Relaxed structures from a DFT study of a vacancy of Mg next to a vacancy of Mg in MgO (Fm-3m)

They can include metastable forms and reference structures, such as a clean host or a free molecule. Learned potentials proposed many of the starting structures, and made any amorphous part.

A periodic cell (Mg78O80, charge -2, net moment 2 μB), relaxed in HSEsol:
158
Lattice="4.1752 8.3503 -8.3503 8.3503 8.3503 4.1752 8.3503 -8.3503 4.1752" pbc="T T T"
Mg 4.129 6.307 -6.278
O 6.268 6.265 -6.259
Mg 8.353 6.275 -6.26
O 8.369 8.348 -6.25
Mg 6.197 8.352 -6.324
O 8.353 12.527 -6.26
O 8.396 2.043 -4.18
Mg 10.539 2.165 -4.177
O 2.089 4.166 -4.162
Mg 4.16 4.177 -4.178
O 6.275 4.161 -4.179
Mg 8.356 4.18 -4.18
O 10.425 4.208 -4.179
Mg 6.252 6.272 -4.182
O 8.347 6.261 -4.176
Mg 10.436 6.269 -4.176
O 6.262 8.349 -4.164
O 10.437 8.339 -4.172
Mg 12.527 8.344 -4.173
Mg 8.33 8.353 -4.186
O 8.33 10.421 -4.176
Mg 10.412 10.404 -4.176
O 10.429 12.373 -4.173
Mg 12.423 12.448 -4.173
O 4.188 6.246 -4.143
Mg 12.524 2.025 -2.15
O 8.349 -0.006 -2.091
Mg 10.485 -0.047 -2.107
O 2.085 2.084 -2.085
Mg 4.165 2.08 -2.077
O 6.276 2.083 -2.099
Mg 8.374 2.065 -2.096
O 10.443 2.093 -2.088
O 14.61 2.087 -2.089
O 4.179 4.167 -2.088
Mg 6.264 4.166 -2.09
O 8.355 4.164 -2.102
Mg 10.447 4.178 -2.08
O 12.519 4.194 -2.075
Mg 14.613 4.173 -2.086
O 6.267 6.258 -2.095
Mg 8.35 6.26 -2.092
O 10.437 6.265 -2.091
Mg 12.522 6.263 -2.083
O 14.593 6.266 -2.099
O 8.348 8.348 -2.096
O 12.523 8.348 -2.086
Mg 14.609 8.338 -2.09
Mg 10.433 8.35 -2.081
O 10.436 10.418 -2.076
Mg 12.508 10.434 -2.077
O 14.615 10.441 -2.086
Mg 8.355 10.451 -2.097
O 12.522 12.517 -2.084
Mg 14.593 12.543 -2.093
O 16.698 12.523 -2.088
Mg 10.438 12.587 -2.148
O 12.511 -0.014 -1.979
Mg 16.765 6.261 -2.025
Mg 6.281 -2.09 -0.013
O 8.345 -2.086 0.007
Mg 10.44 -2.089 0.017
O 2.238 0.009 0.003
Mg 4.209 0.024 0.003
O 6.276 0.002 -0.003
Mg 8.361 -0.01 -0.011
O 10.425 0.013 0.034
Mg 12.521 0 0.016
Mg 2.032 2.033 0.003
O 4.197 2.105 0
Mg 6.27 2.102 0.006
O 8.356 2.086 -0.005
Mg 10.445 2.083 -0.003
O 12.517 2.094 0.015
Mg 14.607 2.089 -0.011
Mg 4.18 4.174 0.012
O 6.27 4.169 -0.014
Mg 8.342 4.18 0.005
O 10.43 4.177 0.006
Mg 12.517 4.161 -0.005
O 14.59 4.158 0.001
Mg 16.755 4.23 -0.002
O 8.362 6.25 -0.033
Mg 14.578 6.239 -0.002
Mg 6.266 6.263 -0.015
Mg 10.426 6.273 0.012
O 12.511 6.261 0.004
O 16.549 6.254 -0.002
Mg 16.625 8.249 -0.003
O 10.442 8.349 -0.006
Mg 8.347 8.352 -0.016
Mg 12.506 8.353 0.014
O 14.582 8.362 -0.006
O 18.627 8.513 -0.002
Mg 10.423 10.439 0.003
O 12.523 10.44 0.003
Mg 14.603 10.429 -0.001
O 6.276 6.277 1.98
Mg 16.768 6.262 2.022
O 8.333 8.337 1.98
Mg 6.279 -4.171 2.078
O 8.351 -4.155 2.077
Mg 10.432 -4.188 2.098
O 6.264 -2.085 2.087
Mg 8.354 -2.087 2.082
O 10.439 -2.085 2.097
Mg 12.527 -2.095 2.093
Mg 6.265 0 2.084
O 8.35 -0.002 2.092
Mg 10.437 0.003 2.094
O 12.52 0.005 2.096
Mg 14.611 0.008 2.083
Mg 4.174 2.09 2.087
O 6.268 2.069 2.076
Mg 8.34 2.085 2.081
O 10.432 2.099 2.103
Mg 12.523 2.097 2.091
O 14.608 2.096 2.089
O 8.344 4.17 2.089
Mg 10.413 4.198 2.098
O 12.511 4.18 2.1
Mg 14.622 4.183 2.078
O 16.702 4.179 2.086
Mg 8.302 6.309 2.108
O 10.438 6.269 2.093
Mg 12.523 6.273 2.089
O 14.596 6.261 2.096
Mg 14.614 8.34 2.087
O 12.541 8.352 2.08
Mg 6.263 4.238 2.151
O 18.804 6.276 2.197
Mg 10.369 8.351 2.154
O 14.599 0.016 4.144
O 8.358 -6.111 4.174
O 10.457 -4.158 4.177
Mg 8.375 -4.141 4.177
O 8.35 -2.076 4.173
Mg 10.457 -2.09 4.187
O 12.525 -2.086 4.165
O 10.44 0.002 4.177
Mg 12.535 -0.009 4.183
O 8.362 2.054 4.18
Mg 10.431 2.083 4.181
O 12.512 2.102 4.181
Mg 14.627 2.086 4.179
O 16.698 2.097 4.163
O 10.391 4.22 4.181
Mg 12.535 4.184 4.178
O 14.614 4.173 4.173
Mg 16.714 4.175 4.173
O 8.51 6.1 4.178
O 12.555 6.251 4.182
Mg 10.512 6.364 4.179
O 12.519 -0.002 6.26
Mg 14.658 -0.044 6.279
Mg 16.699 2.026 6.324
Mg 12.544 2.07 6.269
O 14.616 2.096 6.26

A periodic cell (Mg78O80, charge -3, net moment 1 μB), relaxed in HSEsol:
158
Lattice="4.1752 8.3503 -8.3503 8.3503 8.3503 4.1752 8.3503 -8.3503 4.1752" pbc="T T T"
Mg 4.175 6.318 -6.325
O 6.257 6.262 -6.255
Mg 6.158 8.35 -6.192
Mg 10.513 2.018 -4.188
O 8.329 2.103 -4.176
O 12.543 2.216 -4.164
Mg 4.161 4.171 -4.17
O 6.261 4.176 -4.175
Mg 8.357 4.166 -4.179
O 10.426 4.19 -4.178
O 4.175 6.252 -4.153
Mg 6.25 6.252 -4.17
O 8.34 6.269 -4.188
Mg 10.428 6.256 -4.183
Mg 8.331 8.35 -4.174
O 10.42 8.35 -4.201
O 8.34 10.432 -4.188
Mg 10.428 10.444 -4.183
O 10.426 12.51 -4.178
O 12.543 14.484 -4.164
O 6.266 8.35 -4.146
Mg 10.498 0 -2.156
O 8.344 0 -2.075
Mg 4.111 2.031 -2.082
Mg 12.526 2.032 -2.15
O 6.281 2.103 -2.084
Mg 8.366 2.089 -2.1
O 10.441 2.089 -2.091
O 14.607 2.088 -2.079
O 2.097 2.215 -2.067
O 4.189 4.189 -2.082
Mg 6.261 4.171 -2.082
O 8.352 4.178 -2.09
Mg 10.447 4.178 -2.089
O 12.525 4.195 -2.073
Mg 14.598 4.173 -2.091
O 6.268 6.259 -2.086
Mg 8.361 6.264 -2.078
O 10.436 6.255 -2.115
Mg 12.509 6.271 -2.073
O 14.606 6.266 -2.083
Mg 16.707 6.265 -2.076
Mg 6.271 8.35 -2.072
O 8.341 8.35 -2.113
Mg 10.437 8.35 -2.11
O 12.536 8.35 -2.111
Mg 14.603 8.35 -2.078
Mg 8.361 10.436 -2.078
O 10.436 10.445 -2.115
Mg 12.509 10.429 -2.073
O 14.607 10.434 -2.083
Mg 16.707 10.435 -2.076
Mg 10.447 12.523 -2.089
O 12.525 12.506 -2.073
Mg 14.598 12.527 -2.091
O 12.515 0 -1.932
O 10.45 8.35 -0.15
Mg 4.245 0 -0.098
O 10.439 -4.161 -0.009
Mg 6.27 -2.1 -0.011
O 8.355 -2.086 -0.004
Mg 10.447 -2.085 -0.012
O 6.292 0 0.014
Mg 8.365 0 -0.013
O 10.421 0 0.02
Mg 12.505 0 0.035
Mg 2.04 2.072 -0.045
O 4.183 2.089 -0.001
Mg 6.27 2.099 -0.011
O 8.355 2.085 -0.004
Mg 10.447 2.084 -0.012
O 12.525 2.098 0.022
Mg 14.6 2.097 0.006
Mg 4.172 4.174 -0.005
O 6.265 4.178 0.004
Mg 8.365 4.197 0.02
O 10.439 4.161 -0.009
Mg 12.511 4.179 0.005
O 14.611 4.174 0
Mg 16.708 4.184 -0.004
O 16.68 6.247 0
Mg 6.29 6.283 0.028
O 8.357 6.251 -0.016
O 12.523 6.264 0.006
Mg 14.601 6.265 0.011
Mg 18.863 6.332 -0.013
Mg 8.412 8.35 0.028
O 14.619 8.35 -0.013
Mg 16.681 8.35 -0.004
O 18.639 8.35 0.008
O 12.523 10.436 0.006
Mg 14.601 10.435 0.011
Mg 10.425 6.332 0.077
Mg 12.46 8.35 0.065
Mg 10.425 10.368 0.077
O 2.242 0 0.156
O 4.126 0 2.044
O 8.216 8.35 1.954
O 4.17 -4.17 2.085
Mg 6.282 -4.197 2.095
Mg 10.426 -4.161 2.091
O 8.341 -4.127 2.081
Mg 4.152 -2.087 2.065
O 6.25 -2.075 2.081
Mg 8.348 -2.086 2.08
O 10.439 -2.075 2.092
Mg 12.533 -2.094 2.098
Mg 6.261 0 2.073
O 8.347 0 2.09
Mg 10.436 0 2.091
O 12.519 0 2.094
Mg 4.152 2.086 2.065
O 6.25 2.075 2.081
Mg 8.348 2.085 2.08
O 10.439 2.074 2.092
Mg 12.533 2.093 2.098
O 14.618 2.091 2.089
O 8.341 4.127 2.081
O 4.17 4.169 2.085
Mg 6.282 4.197 2.095
Mg 10.426 4.161 2.091
O 12.539 4.161 2.093
Mg 14.612 4.179 2.093
O 16.703 4.172 2.085
O 10.447 6.135 2.108
O 6.245 6.25 2.093
O 14.631 6.247 2.091
Mg 12.462 6.319 2.093
Mg 16.716 6.261 2.075
O 18.791 6.261 2.085
O 12.679 8.35 2.085
Mg 14.647 8.35 2.073
Mg 8.434 6.434 2.173
O 14.581 0 4.141
Mg 10.39 6.278 4.13
Mg 8.351 -4.16 4.165
O 10.453 -4.136 4.193
O 8.346 -2.072 4.171
Mg 10.441 -2.084 4.185
O 12.527 -2.085 4.179
Mg 8.349 0 4.174
O 10.437 0 4.172
Mg 12.536 0 4.185
O 8.346 2.072 4.171
Mg 10.441 2.083 4.185
O 12.527 2.085 4.179
Mg 14.641 2.067 4.203
O 16.707 2.099 4.159
O 10.453 4.136 4.193
Mg 8.351 4.16 4.165
Mg 12.523 4.176 4.171
O 14.615 4.172 4.179
Mg 16.715 4.153 4.196
O 12.533 6.261 4.174
O 12.501 0 6.248
Mg 14.639 0 6.322
Mg 16.784 1.916 6.349
O 14.595 2.1 6.268
